Relaxed surfaces of AlCNb3 (Pm-3m)

Miller indices refer to the conventional cell with roughly a = 4.2 Å. A slab's termination, or an adsorbate's site, needn't be the most stable one. Unless it was free, the lattice is the bulk crystal's, which may come from another functional.

A (100) slab (2 Al, 2 C and 6 Nb atoms), relaxed in RPBE with the first 5 atoms held:
10
Lattice="4.3188 0 0 0 4.3188 0 0 0 21.2582" pbc="T T F"
Al 0 0 6.245
Nb 2.159 2.159 6.235
Nb 2.159 0 8.299
Nb 0 2.159 8.299
C 2.159 2.159 8.299
Al 0 0 10.335
Nb 2.159 2.159 10.387
Nb 2.159 0 12.205
Nb 0 2.159 12.205
C 2.159 2.159 12.732

A (100) slab (2 Al, 2 C and 6 Nb atoms), relaxed in RPBE with the first 5 atoms held:
10
Lattice="4.3188 0 0 0 4.3188 0 0 0 21.2582" pbc="T T F"
C 2.159 2.159 5.939
Nb 2.159 0 6.446
Nb 0 2.159 6.446
Al 0 0 8.299
Nb 2.159 2.159 8.299
Nb 2.159 0 10.206
Nb 0 2.159 10.206
C 2.159 2.159 10.499
Al 0 0 12.412
Nb 2.159 2.159 12.445

A (100) slab with CO added as an adsorbate (4 Al, 5 C, 12 Nb and 1 O atoms), relaxed in RPBE with the first 10 atoms held:
22
Lattice="4.3188 4.3188 0 -4.3188 4.3188 0 0 0 21.2582" pbc="T T F"
Al 0 0 6.245
Nb -2.159 2.159 6.235
Nb 2.159 2.159 6.235
Al 0 4.319 6.245
C -2.159 2.159 8.299
Nb 0 2.159 8.299
C 2.159 2.159 8.299
Nb -2.159 4.319 8.299
Nb 2.159 4.319 8.299
Nb 0 6.478 8.299
Nb -2.248 2.248 10.396
Al -4.292 4.292 10.375
Al -0.032 4.351 10.422
Nb -2.103 6.422 10.419
Nb -0.025 2.149 12.258
Nb 2.17 4.344 12.258
Nb -2.287 4.331 12.642
Nb -0.012 6.606 12.642
C -2.159 2.159 12.719
C 2.123 2.196 12.769
C -0.076 0.076 13.014
O -3.858 3.858 14.172

A (100) slab with CO added as an adsorbate (4 Al, 5 C, 12 Nb and 1 O atoms), relaxed in RPBE with the first 10 atoms held:
22
Lattice="4.3188 4.3188 0 -4.3188 4.3188 0 0 0 21.2582" pbc="T T F"
C -2.159 2.159 5.939
C 2.159 2.159 5.939
Nb 0 2.159 6.446
Nb -2.159 4.319 6.446
Nb 2.159 4.319 6.446
Nb 0 6.478 6.446
Al 0 0 8.299
Nb -2.159 2.159 8.299
Nb 2.159 2.159 8.299
Al 0 4.319 8.299
Nb 2.293 4.3 10.2
Nb -0.069 2.343 10.28
Nb -0.065 6.265 10.353
C 2.096 2.167 10.497
Nb -2.422 4.314 10.48
C 2.11 6.462 10.462
Nb 1.768 2.116 12.497
Al 4.005 4.243 12.504
Al -0.124 4.346 12.482
Nb 1.899 6.38 12.465
C -2.603 4.214 12.793
O -1.612 4.776 13.669

A (100) slab with CO added as an adsorbate (4 Al, 5 C, 12 Nb and 1 O atoms), relaxed in RPBE with the first 10 atoms held:
22
Lattice="4.3188 4.3188 0 -4.3188 4.3188 0 0 0 21.2582" pbc="T T F"
C -2.159 2.159 5.939
C 2.159 2.159 5.939
Nb 0 2.159 6.446
Nb -2.159 4.319 6.446
Nb 2.159 4.319 6.446
Nb 0 6.478 6.446
Al 0 0 8.299
Nb -2.159 2.159 8.299
Nb 2.159 2.159 8.299
Al 0 4.319 8.299
Nb 2.076 4.332 10.124
Nb 0.048 2.01 10.293
Nb 0.045 6.62 10.269
C -2.122 2.149 10.501
Nb -1.971 4.34 10.534
C -2.113 6.497 10.474
Al 0.216 4.189 12.302
Al 0.054 8.582 12.316
Nb -1.964 2.251 12.526
Nb 2.319 2.336 12.504
C -1.917 4.286 12.974
O -1.961 5.228 13.962

A (100) slab (4 Al, 4 C and 12 Nb atoms), relaxed in RPBE with the first 10 atoms held:
20
Lattice="4.3188 4.3188 0 -4.3188 4.3188 0 0 0 21.2582" pbc="T T F"
Al 0 0 6.245
Nb -2.159 2.159 6.235
Nb 2.159 2.159 6.235
Al 0 4.319 6.245
C -2.159 2.159 8.299
Nb 0 2.159 8.299
C 2.159 2.159 8.299
Nb -2.159 4.319 8.299
Nb 2.159 4.319 8.299
Nb 0 6.478 8.299
Al -4.318 4.318 10.34
Al 0.001 4.318 10.34
Nb -2.159 2.159 10.388
Nb -2.158 6.477 10.388
Nb 0.002 2.158 12.211
Nb -2.158 4.317 12.212
Nb 2.161 4.317 12.211
Nb 0.002 6.477 12.212
C -2.157 2.157 12.735
C -2.158 6.477 12.735
